Relaxed structures: C2/m SrBi2O4(100) on P2/c ScNbO4(110)

3 cells of SrBi2O4(100) on 2 of ScNbO4(110), with [011] along [1-10]; the film is strained by +0.1% and −3.7% in the plane and +1.5% along its normal. The learned potential PET-MAD placed the film on the substrate, for up to three pairs of terminations. DFT then relaxed up to 6 Å on each side of the interface, with the rest of the substrate held and the rest of the film rigid, and the same atoms of each slab alone.

The interface (24 Bi, 20 Nb, 128 O, 20 Sc and 12 Sr atoms), relaxed in r2SCAN+rVV10:
204
Lattice="-0.0962 7.4417 0 -10.1778 0 0 0 0 50.4" pbc="T T F"
O -6.346 0.839 6.763
O -1.257 0.839 6.763
O -5.863 4.289 6.819
O -0.774 4.289 6.819
Sc -6.095 6.288 7.399
Sc -1.007 6.288 7.399
Nb -6.355 2.581 7.495
Nb -1.267 2.581 7.495
O -8.081 2.981 7.887
O -2.992 2.981 7.887
O -9.42 6.882 7.996
O -4.331 6.882 7.996
O -5.469 2.303 9.135
O -0.38 2.303 9.135
O -7.075 5.982 9.129
O -1.986 5.982 9.129
Nb -8.751 6.907 9.711
Nb -3.662 6.907 9.711
Sc -8.775 3.164 9.762
Sc -3.687 3.164 9.762
O -7.917 1.176 9.961
O -2.828 1.176 9.961
O -9.678 4.988 9.996
O -4.59 4.988 9.996
O -7.025 3.673 10.835
O -1.936 3.673 10.835
O -5.284 7.287 10.786
O -0.195 7.287 10.786
Sc -6.198 1.618 11.055
Sc -1.109 1.618 11.055
Nb -6.206 5.343 11.063
Nb -1.117 5.343 11.063
O -7.813 6.351 11.57
O -2.724 6.351 11.57
O -9.569 2.643 11.69
O -4.48 2.643 11.69
O -5.443 5.283 12.775
O -0.355 5.283 12.775
O -7.155 1.581 12.87
O -2.066 1.581 12.87
Nb -8.761 2.604 13.385
Nb -3.672 2.604 13.385
Sc -8.809 6.321 13.388
Sc -3.72 6.321 13.388
O -9.7 0.673 13.641
O -4.611 0.673 13.641
O -7.988 4.303 13.607
O -2.899 4.303 13.607
O -5.278 2.946 14.478
O -0.19 2.946 14.478
O -7.086 6.758 14.512
O -1.998 6.758 14.512
Nb -6.217 1.015 14.735
Nb -1.128 1.015 14.735
Sc -6.265 4.74 14.731
Sc -1.176 4.74 14.731
O -7.823 2.038 15.249
O -2.734 2.038 15.249
O -9.631 5.778 15.344
O -4.542 5.778 15.344
O -5.443 0.959 16.447
O -0.354 0.959 16.447
O -7.251 4.699 16.542
O -2.163 4.699 16.542
Sc -8.809 1.997 17.06
Sc -3.72 1.997 17.06
Nb -8.857 5.722 17.056
Nb -3.769 5.722 17.056
O -9.796 3.791 17.313
O -4.707 3.791 17.313
O -8.084 7.421 17.279
O -2.995 7.421 17.279
O -5.375 6.064 18.149
O -0.286 6.064 18.149
O -7.086 2.433 18.183
O -1.998 2.433 18.183
Sc -6.265 0.416 18.403
Sc -1.176 0.416 18.403
Nb -6.313 4.132 18.406
Nb -1.224 4.132 18.406
O -7.919 5.156 18.921
O -2.83 5.156 18.921
O -9.631 1.454 19.015
O -4.542 1.454 19.015
O -5.506 4.098 20.108
O -0.438 4.062 20.103
O -2.193 0.368 20.186
O -7.203 0.406 20.26
Nb -8.853 1.415 20.741
Nb -3.739 1.388 20.713
Sc -8.905 5.095 20.716
Sc -3.801 5.183 20.745
O -3.018 3.117 20.887
O -7.992 3.055 20.967
O -9.887 6.89 20.979
O -4.798 6.939 21.106
O -0.289 1.76 21.772
O -2.074 5.593 21.797
O -7.214 5.511 21.908
Sc -1.315 3.534 22.025
O -5.229 1.716 22.078
Sc -6.19 3.566 22.058
Nb -6.515 7.235 22.14
Nb -1.277 7.273 22.105
O -9.698 4.406 22.535
O -8.077 0.724 22.648
O -2.701 1.02 22.566
O -4.518 4.546 22.704
O -0.589 7.196 23.805
O -7.024 3.505 23.86
O -6.023 7.335 23.918
Sc -4.156 0.935 23.955
O -1.874 3.979 23.961
Nb -8.761 3.987 24.096
Nb -3.545 4.551 24.381
O -3.531 6.462 24.486
Sc -8.958 0.266 24.558
O -9.401 2.404 24.846
O -4.205 2.724 24.857
O -8.738 5.623 24.98
O -3.391 4.788 26.517
O -8.984 0.296 26.694
Bi -1.024 4.263 27.037
Bi -4.596 6.838 27.073
Bi -7.77 2.078 27.154
O -6.528 0.202 27.617
Bi -4.473 3.174 27.572
O -5.745 5.118 27.613
Bi -7.848 5.848 27.645
Bi -1.009 0.839 27.654
O -9.858 2.616 27.715
O -2.29 2.64 27.654
O -0.83 5.181 28.859
O -3.862 7.37 28.927
O -7.399 2.522 29.132
O -4.242 3.479 29.59
O -0.785 0.868 29.657
O -7.825 5.969 29.682
Sr -6.314 0.457 30.253
Sr -9.682 2.896 30.263
Sr -2.945 5.41 30.272
Sr -2.983 1.573 30.779
Sr -6.407 4.082 30.797
Sr -9.889 6.485 30.884
O -8.433 1.052 31.445
O -1.638 3.559 31.427
O -5.082 6.072 31.43
O -5.308 1.961 32.014
O -8.733 4.441 32.014
O -1.98 6.922 32.014
Bi -8.31 1.171 33.442
Bi -1.557 3.651 33.442
Bi -4.981 6.132 33.442
O -2.808 1.862 33.608
O -6.232 4.342 33.608
O -9.657 6.823 33.608
O -0.255 1.819 33.664
O -3.68 4.299 33.664
O -7.105 6.78 33.664
Bi -1.481 0.067 33.934
Bi -4.906 2.547 33.934
Bi -8.33 5.028 33.934
Bi -6.445 0.168 36.848
Bi -9.87 2.648 36.848
Bi -3.117 5.129 36.848
O -0.922 0.897 37.117
O -4.347 3.377 37.117
O -7.772 5.858 37.117
O -8.546 0.853 37.175
O -1.792 3.333 37.175
O -5.217 5.814 37.175
Bi -3.043 1.546 37.342
Bi -6.468 4.026 37.342
Bi -9.892 6.507 37.342
O -6.042 0.755 38.767
O -9.467 3.236 38.767
O -2.714 5.716 38.767
O -2.943 1.628 39.357
O -6.368 4.109 39.357
O -9.793 6.59 39.357
Sr -8.348 1.145 39.937
Sr -1.595 3.625 39.937
Sr -5.019 6.106 39.937
Sr -5.08 2.253 40.556
Sr -8.505 4.733 40.556
Sr -1.752 7.214 40.556
O -0.301 1.768 41.123
O -3.726 4.249 41.123
O -7.151 6.729 41.123
O -3.981 0.155 41.738
O -7.406 2.635 41.738
O -0.653 5.116 41.738
Bi -0.196 1.84 43.135
Bi -3.62 4.32 43.135
Bi -7.045 6.801 43.135
O -9.08 0.009 43.299
O -1.457 0.065 43.285
O -4.882 2.546 43.285
O -2.327 2.489 43.299
O -8.306 5.026 43.285
O -5.751 4.97 43.299
Bi -3.553 0.765 43.634
Bi -6.978 3.246 43.634
Bi -0.225 5.726 43.634

The strained slab of C2/m SrBi2O4(100) alone (24 Bi, 48 O and 12 Sr atoms), relaxed in r2SCAN+rVV10:
84
Lattice="-0.0962 7.4417 0 -10.1778 0 0 0 0 30.24" pbc="T T F"
Bi -7.831 1.911 6.863
Bi -1.078 4.392 6.863
Bi -4.503 6.873 6.863
O -6.488 0.145 7.245
O -9.047 0.194 7.222
O -9.913 2.626 7.246
O -2.294 2.675 7.223
O -3.16 5.106 7.246
O -5.719 5.155 7.222
Bi -1.002 0.846 7.408
Bi -4.426 3.326 7.408
Bi -7.851 5.807 7.408
O -3.944 0.085 8.737
O -7.369 2.565 8.738
O -0.616 5.046 8.738
O -0.881 0.937 9.411
O -4.306 3.417 9.411
O -7.73 5.898 9.411
Sr -6.281 0.459 9.946
Sr -9.705 2.94 9.946
Sr -2.952 5.42 9.946
Sr -3.01 1.565 10.586
Sr -6.435 4.045 10.586
Sr -9.86 6.526 10.586
O -8.414 1.087 11.157
O -1.661 3.568 11.157
O -5.086 6.048 11.157
O -5.321 1.953 11.74
O -8.746 4.434 11.74
O -1.992 6.914 11.74
Bi -8.322 1.163 13.169
Bi -1.569 3.644 13.169
Bi -4.994 6.125 13.169
O -2.82 1.854 13.335
O -6.245 4.335 13.335
O -9.669 6.816 13.335
O -0.268 1.812 13.391
O -3.693 4.292 13.391
O -7.117 6.773 13.391
Bi -1.494 0.059 13.661
Bi -4.918 2.54 13.661
Bi -8.343 5.021 13.661
Bi -6.458 0.161 16.575
Bi -9.882 2.641 16.575
Bi -3.129 5.122 16.575
O -0.935 0.89 16.844
O -4.36 3.37 16.844
O -7.784 5.851 16.844
O -8.558 0.845 16.902
O -1.805 3.326 16.902
O -5.23 5.806 16.902
Bi -3.056 1.538 17.068
Bi -6.48 4.019 17.068
Bi -9.905 6.5 17.068
O -6.055 0.748 18.494
O -9.479 3.228 18.494
O -2.726 5.709 18.494
O -2.956 1.621 19.084
O -6.381 4.102 19.084
O -9.805 6.582 19.084
Sr -8.36 1.137 19.664
Sr -1.607 3.618 19.664
Sr -5.032 6.098 19.664
Sr -5.093 2.246 20.283
Sr -8.518 4.726 20.283
Sr -1.765 7.207 20.283
O -0.314 1.761 20.85
O -3.739 4.241 20.85
O -7.163 6.722 20.85
O -3.994 0.147 21.464
O -7.418 2.628 21.464
O -0.665 5.109 21.464
Bi -0.208 1.832 22.862
Bi -3.633 4.313 22.862
Bi -7.058 6.793 22.862
O -9.092 0.001 23.025
O -1.47 0.058 23.012
O -4.894 2.538 23.012
O -2.339 2.482 23.025
O -8.319 5.019 23.012
O -5.764 4.962 23.025
Bi -3.566 0.758 23.361
Bi -6.991 3.238 23.361
Bi -0.238 5.719 23.361
